Relaxed structures: I-42d CuBSe2(101) on P4mm BaTiO3(110)

3 cells of CuBSe2(101) on 4 of BaTiO3(110), with [1-3-1] along [1-12]; the film is strained by +2.3% and +2.1% in the plane and −1.6% along its normal. The learned potential PET-MAD placed the film on the substrate, for up to three pairs of terminations. DFT then relaxed up to 6 Å on each side of the interface, with the rest of the substrate held and the rest of the film rigid, and the same atoms of each slab alone.

The interface (24 B, 28 Ba, 24 Cu, 84 O, 48 Se and 28 Ti atoms), relaxed in r2SCAN+rVV10:
236
Lattice="8.0758 5.6231 0 -8.0758 5.6231 0 0 0 51.2" pbc="T T F"
O 1.973 1.396 6.775
O -2.065 7.019 6.775
O 1.973 7.019 6.775
O 6.011 7.019 6.775
Ba -4.04 5.618 7.796
Ba -0.002 5.618 7.796
Ba 4.036 5.618 7.796
Ba -0.002 11.241 7.796
Ti -1.979 2.592 8.039
Ti 2.059 2.592 8.039
O -4.111 2.929 7.957
O -0.073 2.929 7.957
O 3.964 2.929 7.957
Ti -1.979 8.215 8.039
Ti 2.059 8.215 8.039
O -0.074 8.552 7.957
O -6.12 4.353 9.281
O -2.082 4.353 9.281
O 1.956 4.353 9.281
O 5.994 4.353 9.281
O -2.053 1.456 9.445
O 1.985 1.456 9.445
O -2.053 7.079 9.445
O 1.985 7.079 9.445
O -4.129 5.612 10.749
O -0.091 5.612 10.749
O 3.947 5.612 10.749
O 7.985 5.612 10.749
Ba 0.016 2.79 10.795
Ti -5.972 5.542 10.751
Ti -1.935 5.542 10.751
Ti 2.103 5.542 10.751
Ti 6.141 5.542 10.751
Ba -4.022 8.413 10.795
Ba 0.016 8.413 10.795
Ba 4.054 8.413 10.795
O 1.974 1.406 12.177
O -2.063 4.217 12.177
O 1.974 4.217 12.177
O 6.012 4.217 12.177
O -2.064 7.029 12.177
O 1.974 7.029 12.177
O 6.012 7.029 12.177
O 1.974 9.841 12.177
Ti -1.951 2.812 13.583
O -0.085 2.812 13.583
Ti 2.087 2.812 13.583
O 3.953 2.812 13.583
Ba -8.063 5.623 13.583
Ba -4.025 5.623 13.583
Ba 0.013 5.623 13.583
Ba 4.051 5.623 13.583
Ti -1.951 8.435 13.583
O -0.085 8.435 13.583
Ti 2.087 8.435 13.583
O 3.953 8.435 13.583
O 1.974 1.406 14.989
O -2.063 4.217 14.989
O 1.974 4.217 14.989
O 6.012 4.217 14.989
O -2.064 7.029 14.989
O 1.974 7.029 14.989
O 6.012 7.029 14.989
O 1.974 9.841 14.989
Ba -4.025 2.812 16.394
Ba 0.013 2.812 16.394
Ti -5.989 5.623 16.394
O -4.123 5.623 16.394
Ti -1.951 5.623 16.394
O -0.085 5.623 16.394
Ti 2.087 5.623 16.394
O 3.953 5.623 16.394
Ti 6.125 5.623 16.394
O 7.991 5.623 16.394
Ba -4.025 8.435 16.394
Ba 0.013 8.435 16.394
O 1.974 1.406 17.8
O -2.063 4.217 17.8
O 1.974 4.217 17.8
O 6.012 4.217 17.8
O -2.064 7.029 17.8
O 1.974 7.029 17.8
O 6.012 7.029 17.8
O 1.974 9.841 17.8
Ti -1.951 2.812 19.206
O -0.085 2.812 19.206
Ti 2.087 2.812 19.206
O 3.953 2.812 19.206
Ba -8.063 5.623 19.206
Ba -4.025 5.623 19.206
Ba 0.013 5.623 19.206
Ba 4.051 5.623 19.206
Ti -1.951 8.435 19.206
O -0.085 8.435 19.206
Ti 2.087 8.435 19.206
O 3.953 8.435 19.206
O -2.072 1.442 20.624
O -2.069 4.22 20.643
O 6.015 4.221 20.646
O -2.067 7.024 20.595
O 1.968 7.014 20.626
O 1.977 1.41 20.666
O 1.975 4.215 20.667
O 1.971 9.84 20.677
Ba -3.992 2.824 21.958
Ba 0.006 2.813 21.978
Ti -5.998 5.608 21.989
O -0.09 5.612 22.043
Ti 2.085 5.635 21.954
Ti -1.954 5.698 22.025
Ba -4 8.456 22.034
Ba -0.05 8.464 22.042
O -4.148 5.616 22.067
O 3.914 5.647 22.055
Ti 6.145 5.551 22.063
O 7.997 5.662 22.052
O -2.075 7.075 23.301
O 1.919 7.093 23.371
O 1.99 1.399 23.547
O -6.188 4.34 23.547
O 5.984 4.362 23.462
O 5.973 7.025 23.494
O -2.08 4.287 23.581
O 1.98 4.259 23.611
Ti 2.061 8.424 24.601
Ti 2.13 2.746 24.721
Ti -1.913 2.761 24.659
O -0.087 2.756 24.734
O 3.879 8.48 24.695
O 3.953 2.858 24.765
O -0.111 8.574 24.83
Ba -0.015 5.642 24.856
Ba -4.038 5.605 24.992
Ba 4.009 5.714 24.977
Ti -1.964 8.291 25.008
Ba 8.02 5.594 25.164
O -1.973 6.82 25.868
O 1.789 7.078 26.032
O -2.208 2.067 26.412
O 2.257 1.753 26.519
Se 5.331 4.021 27.166
B 1.942 7.408 27.311
Se -0.353 3.927 27.521
Se 2.197 9.402 27.476
B -1.691 2.265 27.68
B -5.275 7.376 27.726
Se -3.649 6.103 28.203
Se -0.544 0.566 28.347
Se 2.374 5.802 28.405
B -1.588 10.074 28.802
B -4.461 4.354 28.901
B 0.927 4.361 28.997
Se -0.485 8.42 29.223
Se -3.088 2.82 29.253
Se 2.254 2.788 29.372
Cu -1.945 6.726 29.856
Cu 0.988 0.91 30.093
Cu 3.742 6.624 30.126
Se -5.591 4.788 30.632
Se 5.25 4.88 30.562
Se -0.194 4.971 30.616
Cu 0.855 8.705 31.132
Cu -1.72 3.206 31.179
Cu 3.735 3.17 31.237
Se -0.431 1.317 31.943
Se -3.125 6.88 31.925
Se 2.261 6.926 31.953
B -4.479 5.289 32.311
B 0.915 5.326 32.316
B 6.304 5.319 32.281
Se -3.382 3.592 32.873
Se 2.002 3.592 32.873
Se -0.69 9.215 32.873
B 0.928 1.859 33.44
B -1.764 7.482 33.44
B 3.62 7.482 33.44
Se -5.804 5.886 33.819
Se -0.42 5.886 33.819
Se 4.963 5.886 33.819
Cu -1.737 4.021 34.553
Cu 3.647 4.021 34.553
Cu 0.955 9.644 34.553
Se -0.178 2.299 35.152
Se -2.87 7.922 35.152
Se 2.514 7.922 35.152
Cu -4.422 6.195 35.75
Cu 0.962 6.195 35.75
Cu 6.346 6.195 35.75
Se -3.113 4.332 36.485
Se 2.271 4.332 36.485
Se -0.421 9.955 36.485
B 0.928 2.736 36.864
B -1.764 8.359 36.864
B 3.62 8.359 36.864
Se -6.074 6.626 37.425
Se -0.69 6.626 37.425
Se 4.694 6.626 37.425
B -1.764 4.893 37.992
B 3.62 4.893 37.992
B 0.928 10.516 37.992
Se -0.421 3.297 38.372
Se -3.112 8.92 38.372
Se 2.271 8.92 38.372
Cu -1.737 1.432 39.105
Cu -4.429 7.055 39.105
Cu 0.955 7.055 39.105
Se -2.864 5.354 39.696
Se 2.519 5.354 39.696
Se -0.172 10.977 39.696
Cu -4.437 3.662 40.301
Cu 0.946 3.662 40.301
Cu -1.745 9.285 40.301
Se 2.255 1.802 41.012
Se -0.436 7.425 41.012
Se 4.947 7.425 41.012
B -7.147 5.831 41.402
B -1.763 5.831 41.402
B 3.621 5.831 41.402
Se -0.69 4.099 41.967
Se 4.693 4.099 41.967
Se 2.002 9.723 41.967
B -1.831 2.389 42.563
B -4.523 8.012 42.563
B 0.861 8.012 42.563
Se -0.501 0.725 42.882
Se -3.193 6.348 42.882
Se 2.191 6.348 42.882
Cu -4.172 4.207 43.338
Cu 1.212 4.207 43.338
Cu -1.48 9.83 43.338
Cu 0.999 1.779 44.151
Cu -1.693 7.403 44.151
Cu 3.691 7.402 44.151
Se -2.505 2.904 44.43
Se 2.879 2.904 44.43
Se 0.187 8.527 44.43

The strained slab of I-42d CuBSe2(101) alone (24 B, 24 Cu and 48 Se atoms), relaxed in r2SCAN+rVV10:
96
Lattice="8.0758 5.6231 0 -8.0758 5.6231 0 0 0 30.24" pbc="T T F"
Se -0.477 3.818 6.679
Se 4.907 3.817 6.679
Se 2.215 9.44 6.681
Se -0.742 0.521 7.342
Se -3.433 6.144 7.341
Se 1.951 6.143 7.341
B -1.496 2.383 7.625
B -4.189 8.005 7.626
B 1.195 8.004 7.626
B -4.524 4.518 8.052
B 0.86 4.518 8.052
B 6.243 4.518 8.052
Se -3.249 2.756 8.428
Se 2.135 2.756 8.428
Se -0.557 8.378 8.428
Cu 0.855 0.873 9.108
Cu -1.837 6.495 9.108
Cu 3.547 6.495 9.108
Se -5.591 4.868 9.78
Se -0.207 4.868 9.78
Se 5.177 4.868 9.78
Cu -1.783 3.096 10.256
Cu 3.601 3.096 10.256
Cu 0.909 8.719 10.256
Se -0.446 1.267 11.076
Se -3.138 6.89 11.076
Se 2.246 6.89 11.076
B -4.488 5.314 11.467
B 0.896 5.314 11.467
B 6.28 5.314 11.467
Se -3.4 3.582 12.019
Se 1.984 3.582 12.019
Se -0.708 9.205 12.019
B 0.911 1.849 12.586
B -1.781 7.472 12.586
B 3.603 7.472 12.586
Se -5.822 5.876 12.965
Se -0.438 5.876 12.965
Se 4.946 5.876 12.965
Cu -1.754 4.011 13.699
Cu 3.629 4.011 13.699
Cu 0.938 9.634 13.699
Se -0.196 2.288 14.298
Se -2.888 7.912 14.298
Se 2.496 7.912 14.298
Cu -4.44 6.185 14.895
Cu 0.944 6.185 14.895
Cu 6.328 6.185 14.895
Se -3.13 4.322 15.63
Se 2.253 4.322 15.63
Se -0.438 9.945 15.63
B 0.91 2.726 16.009
B -1.782 8.349 16.009
B 3.602 8.349 16.009
Se -6.092 6.616 16.571
Se -0.708 6.616 16.571
Se 4.676 6.616 16.571
B -1.781 4.883 17.138
B 3.603 4.883 17.138
B 0.911 10.506 17.138
Se -0.438 3.287 17.517
Se -3.13 8.91 17.517
Se 2.254 8.91 17.517
Cu -1.754 1.422 18.251
Cu -4.446 7.045 18.251
Cu 0.938 7.045 18.251
Se -2.882 5.344 18.842
Se 2.502 5.344 18.842
Se -0.19 10.967 18.842
Cu -4.455 3.652 19.447
Cu 0.929 3.652 19.447
Cu -1.763 9.275 19.447
Se 2.238 1.792 20.158
Se -0.454 7.415 20.158
Se 4.93 7.415 20.158
B -7.164 5.821 20.548
B -1.781 5.821 20.548
B 3.603 5.821 20.548
Se -0.708 4.089 21.113
Se 4.676 4.089 21.113
Se 1.984 9.713 21.113
B -1.849 2.379 21.709
B -4.541 8.002 21.709
B 0.843 8.002 21.709
Se -0.519 0.715 22.028
Se -3.211 6.338 22.028
Se 2.173 6.338 22.028
Cu -4.19 4.197 22.484
Cu 1.194 4.197 22.484
Cu -1.498 9.82 22.484
Cu 0.981 1.769 23.297
Cu -1.711 7.393 23.297
Cu 3.673 7.393 23.297
Se -2.522 2.894 23.576
Se 2.861 2.894 23.576
Se 0.17 8.518 23.576

The interface (24 B, 28 Ba, 24 Cu, 84 O, 48 Se and 28 Ti atoms), relaxed in r2SCAN+rVV10:
236
Lattice="8.0758 5.6231 0 -8.0758 5.6231 0 0 0 51.2" pbc="T T F"
O 1.973 1.396 6.759
O -2.065 7.019 6.759
O 1.973 7.019 6.759
O 6.011 7.019 6.759
Ba -4.04 5.618 7.78
Ba -0.002 5.618 7.78
Ba 4.036 5.618 7.78
Ba -0.002 11.241 7.78
O -4.111 2.929 7.942
O -0.073 2.929 7.942
O 3.964 2.929 7.942
O -0.074 8.552 7.942
Ti -1.979 2.592 8.023
Ti 2.059 2.592 8.023
Ti -1.979 8.215 8.023
Ti 2.059 8.215 8.023
O -6.12 4.353 9.266
O -2.082 4.353 9.266
O 1.956 4.353 9.266
O 5.994 4.353 9.266
O -2.053 1.456 9.43
O 1.985 1.456 9.43
O -2.053 7.079 9.43
O 1.985 7.079 9.43
Ti -5.972 5.542 10.736
Ti -1.935 5.542 10.736
Ti 2.103 5.542 10.736
Ti 6.141 5.542 10.736
O -4.129 5.612 10.734
O -0.091 5.612 10.734
O 3.947 5.612 10.734
O 7.985 5.612 10.734
Ba 0.016 2.79 10.779
Ba -4.022 8.413 10.779
Ba 0.016 8.413 10.779
Ba 4.054 8.413 10.779
O 1.974 1.406 12.162
O -2.063 4.217 12.162
O 1.974 4.217 12.162
O 6.012 4.217 12.162
O -2.064 7.029 12.162
O 1.974 7.029 12.162
O 6.012 7.029 12.162
O 1.974 9.841 12.162
Ti -1.951 2.812 13.567
O -0.085 2.812 13.567
Ti 2.087 2.812 13.567
O 3.953 2.812 13.567
Ba -8.063 5.623 13.567
Ba -4.025 5.623 13.567
Ba 0.013 5.623 13.567
Ba 4.051 5.623 13.567
Ti -1.951 8.435 13.567
O -0.085 8.435 13.567
Ti 2.087 8.435 13.567
O 3.953 8.435 13.567
O 1.974 1.406 14.973
O -2.063 4.217 14.973
O 1.974 4.217 14.973
O 6.012 4.217 14.973
O -2.064 7.029 14.973
O 1.974 7.029 14.973
O 6.012 7.029 14.973
O 1.974 9.841 14.973
Ba -4.025 2.812 16.379
Ba 0.013 2.812 16.379
Ti -5.989 5.623 16.379
O -4.123 5.623 16.379
Ti -1.951 5.623 16.379
O -0.085 5.623 16.379
Ti 2.087 5.623 16.379
O 3.953 5.623 16.379
Ti 6.125 5.623 16.379
O 7.991 5.623 16.379
Ba -4.025 8.435 16.379
Ba 0.013 8.435 16.379
O 1.974 1.406 17.785
O -2.063 4.217 17.785
O 1.974 4.217 17.785
O 6.012 4.217 17.785
O -2.064 7.029 17.785
O 1.974 7.029 17.785
O 6.012 7.029 17.785
O 1.974 9.841 17.785
Ti -1.951 2.812 19.191
O -0.085 2.812 19.191
Ti 2.087 2.812 19.191
O 3.953 2.812 19.191
Ba -8.063 5.623 19.191
Ba -4.025 5.623 19.191
Ba 0.013 5.623 19.191
Ba 4.051 5.623 19.191
Ti -1.951 8.435 19.191
O -0.085 8.435 19.191
Ti 2.087 8.435 19.191
O 3.953 8.435 19.191
O -2.073 1.442 20.587
O 1.966 1.458 20.573
O -2.065 4.234 20.63
O 1.971 4.247 20.634
O 6.016 4.255 20.632
O -2.066 7.081 20.556
O 1.966 7.055 20.589
O 1.978 9.859 20.625
Ba -4.014 8.443 21.929
Ba -4.032 2.846 22.017
Ba -0.013 2.825 21.987
Ti -5.955 5.582 22.038
Ti -1.956 5.564 22.042
O -0.095 5.647 22.027
Ti 2.087 5.609 21.987
Ti 6.146 5.613 22.012
O -4.124 5.676 21.993
O 3.924 5.65 22.014
O 7.978 5.665 22.026
Ba 0.024 8.457 21.962
O 1.966 1.466 23.347
O -2.024 7.134 23.295
O -2.119 1.498 23.355
O 1.991 7.134 23.359
O -6.08 4.386 23.495
O -2.148 4.426 23.512
O 1.939 4.4 23.525
O 6.012 4.397 23.507
Ti 2.14 2.761 24.61
O 3.994 2.888 24.648
Ti -1.953 8.345 24.626
O -0.189 2.956 24.664
O -0.039 8.571 24.74
Ti -2.003 2.653 24.79
Ti 2.025 8.309 24.758
O -4.126 2.973 24.862
Ba 4.032 5.688 24.907
Ba 0.031 0.085 24.992
Ba -0.015 5.683 24.952
Ba -4.055 5.682 25.198
O -2.062 7.157 25.988
O -2.014 1.402 26.088
O 1.818 1.825 26.089
O 2.009 7.064 26.066
Cu 0.692 2.867 27.253
Cu 2.898 8.11 27.442
Cu -2.353 8.373 27.39
Se -1.081 4.305 27.639
Se -6.438 4.497 27.657
Se 4.265 4.434 27.771
Cu 5.921 6.261 27.952
Cu 0.354 5.96 28.622
Cu -5.05 6.037 28.769
Se -3.454 2.404 29.051
Se -0.696 8.046 29.073
Se 1.996 2.469 29.197
B -2.038 3.968 29.412
B 0.654 9.668 29.412
B 3.41 4.035 29.55
Se 7.551 5.807 29.82
Se -3.086 5.766 29.918
Se 2.247 5.765 29.979
B 0.563 1.857 30.571
B -2.055 7.505 30.577
B 3.279 7.503 30.57
Se -0.77 3.435 30.97
Se 4.704 3.456 31.042
Se 1.937 9.1 30.972
Cu -4.751 5.331 31.596
Cu 0.592 5.297 31.627
Cu 6.044 5.351 31.616
Se 1.665 1.348 32.266
Se -0.984 6.979 32.278
Se 4.381 6.99 32.265
Cu -2.144 3.072 32.862
Cu 3.24 3.072 32.862
Cu 0.548 8.695 32.862
Se -3.453 4.935 33.597
Se 1.931 4.935 33.597
Se -0.761 10.558 33.597
B 0.582 0.907 33.976
B -2.11 6.531 33.976
B 3.274 6.531 33.976
Se -0.492 2.641 34.538
Se -3.184 8.264 34.538
Se 2.2 8.264 34.538
B -4.802 4.374 35.105
B 0.582 4.374 35.105
B 5.966 4.373 35.105
Se -6.145 5.97 35.484
Se -0.761 5.97 35.484
Se 4.622 5.97 35.484
Cu -2.137 2.211 36.217
Cu -4.829 7.835 36.217
Cu 0.555 7.835 36.217
Se -3.696 3.934 36.816
Se 1.688 3.934 36.816
Se -1.004 9.557 36.816
Cu -7.528 5.661 37.414
Cu -2.144 5.661 37.414
Cu 3.24 5.661 37.414
Se -0.761 1.9 38.149
Se -3.453 7.524 38.149
Se 1.931 7.524 38.149
B -4.802 3.496 38.528
B 0.582 3.496 38.528
B -2.11 9.12 38.528
Se -5.876 5.23 39.09
Se -0.492 5.23 39.09
Se 4.892 5.23 39.09
B -4.795 6.963 39.644
B 0.589 6.963 39.644
B 5.973 6.963 39.644
Se -3.452 2.912 40.039
Se 1.931 2.912 40.039
Se -0.76 8.535 40.039
Cu -2.131 4.753 40.81
Cu 3.253 4.753 40.81
Cu 0.561 10.376 40.81
Se -1.003 0.887 41.337
Se -3.695 6.51 41.337
Se 1.689 6.51 41.337
Cu 0.615 2.51 41.998
Cu -2.077 8.133 41.998
Cu 3.307 8.133 41.998
Se -6.061 4.392 42.678
Se -0.677 4.392 42.678
Se 4.707 4.392 42.678
B -4.768 6.156 43.067
B 0.615 6.156 43.067
B 5.999 6.156 43.067
B -2.399 4.015 43.551
B 2.985 4.015 43.551
B 0.293 9.638 43.551
Se 2.208 2.164 43.778
Se -0.484 7.787 43.778
Se 4.9 7.787 43.778
Se -3.421 5.475 44.451
Se 1.963 5.474 44.451
Se 7.347 5.474 44.451

The strained slab of I-42d CuBSe2(101) alone (24 B, 24 Cu and 48 Se atoms), relaxed in r2SCAN+rVV10:
96
Lattice="8.0758 5.6231 0 -8.0758 5.6231 0 0 0 30.24" pbc="T T F"
Se -1.366 4.56 6.664
Se 4.018 4.56 6.664
Se 1.326 10.184 6.664
Cu -4.861 3.442 6.926
Cu 0.523 3.442 6.926
Cu -2.169 9.065 6.926
Cu -5.074 5.882 7.743
Cu 0.31 5.882 7.743
Cu 5.693 5.882 7.743
Se -3.364 2.405 8.218
Se 2.019 2.405 8.218
Se -0.672 8.028 8.218
B -2.025 4.051 8.534
B 3.359 4.051 8.534
B 0.667 9.674 8.534
Se -3.172 5.771 9.101
Se 2.212 5.771 9.101
Se 7.596 5.771 9.101
B 0.578 1.876 9.691
B -2.114 7.499 9.691
B 3.27 7.499 9.691
Se -0.74 3.47 10.087
Se 4.644 3.47 10.087
Se 1.952 9.093 10.087
Cu -4.8 5.336 10.775
Cu 0.584 5.336 10.775
Cu 5.968 5.336 10.775
Se 1.684 1.392 11.394
Se -1.008 7.015 11.394
Se 4.376 7.015 11.394
Cu -2.139 3.101 11.988
Cu 3.244 3.101 11.988
Cu 0.552 8.724 11.988
Se -3.449 4.964 12.723
Se 1.935 4.963 12.723
Se -0.757 10.587 12.723
B 0.586 0.936 13.102
B -2.106 6.56 13.102
B 3.278 6.56 13.102
Se -0.488 2.67 13.664
Se -3.18 8.293 13.664
Se 2.204 8.293 13.664
B -4.798 4.402 14.23
B 0.586 4.402 14.23
B 5.97 4.402 14.23
Se -6.141 5.999 14.61
Se -0.757 5.999 14.61
Se 4.627 5.999 14.61
Cu -2.133 2.24 15.343
Cu -4.825 7.863 15.343
Cu 0.559 7.863 15.343
Se -3.691 3.963 15.942
Se 1.692 3.963 15.942
Se -0.999 9.586 15.942
Cu -7.523 5.69 16.54
Cu -2.139 5.69 16.54
Cu 3.244 5.689 16.54
Se -0.757 1.929 17.275
Se -3.449 7.552 17.275
Se 1.935 7.552 17.275
B -4.798 3.525 17.654
B 0.586 3.525 17.654
B -2.106 9.148 17.654
Se -5.872 5.259 18.216
Se -0.488 5.259 18.216
Se 4.896 5.259 18.216
B -4.791 6.992 18.769
B 0.593 6.992 18.769
B 5.977 6.992 18.769
Se -3.448 2.941 19.165
Se 1.936 2.941 19.165
Se -0.756 8.564 19.165
Cu -2.127 4.782 19.936
Cu 3.257 4.782 19.936
Cu 0.565 10.405 19.936
Se -0.999 0.916 20.463
Se -3.691 6.539 20.463
Se 1.693 6.539 20.463
Cu 0.619 2.539 21.124
Cu -2.073 8.162 21.124
Cu 3.311 8.162 21.124
Se -6.056 4.421 21.804
Se -0.672 4.421 21.804
Se 4.711 4.421 21.804
B -4.764 6.185 22.193
B 0.62 6.185 22.193
B 6.004 6.185 22.193
B -2.395 4.044 22.677
B 2.989 4.044 22.677
B 0.297 9.667 22.677
Se 2.212 2.192 22.904
Se -0.48 7.816 22.904
Se 4.904 7.816 22.904
Se -3.416 5.503 23.576
Se 1.968 5.503 23.576
Se 7.351 5.503 23.576
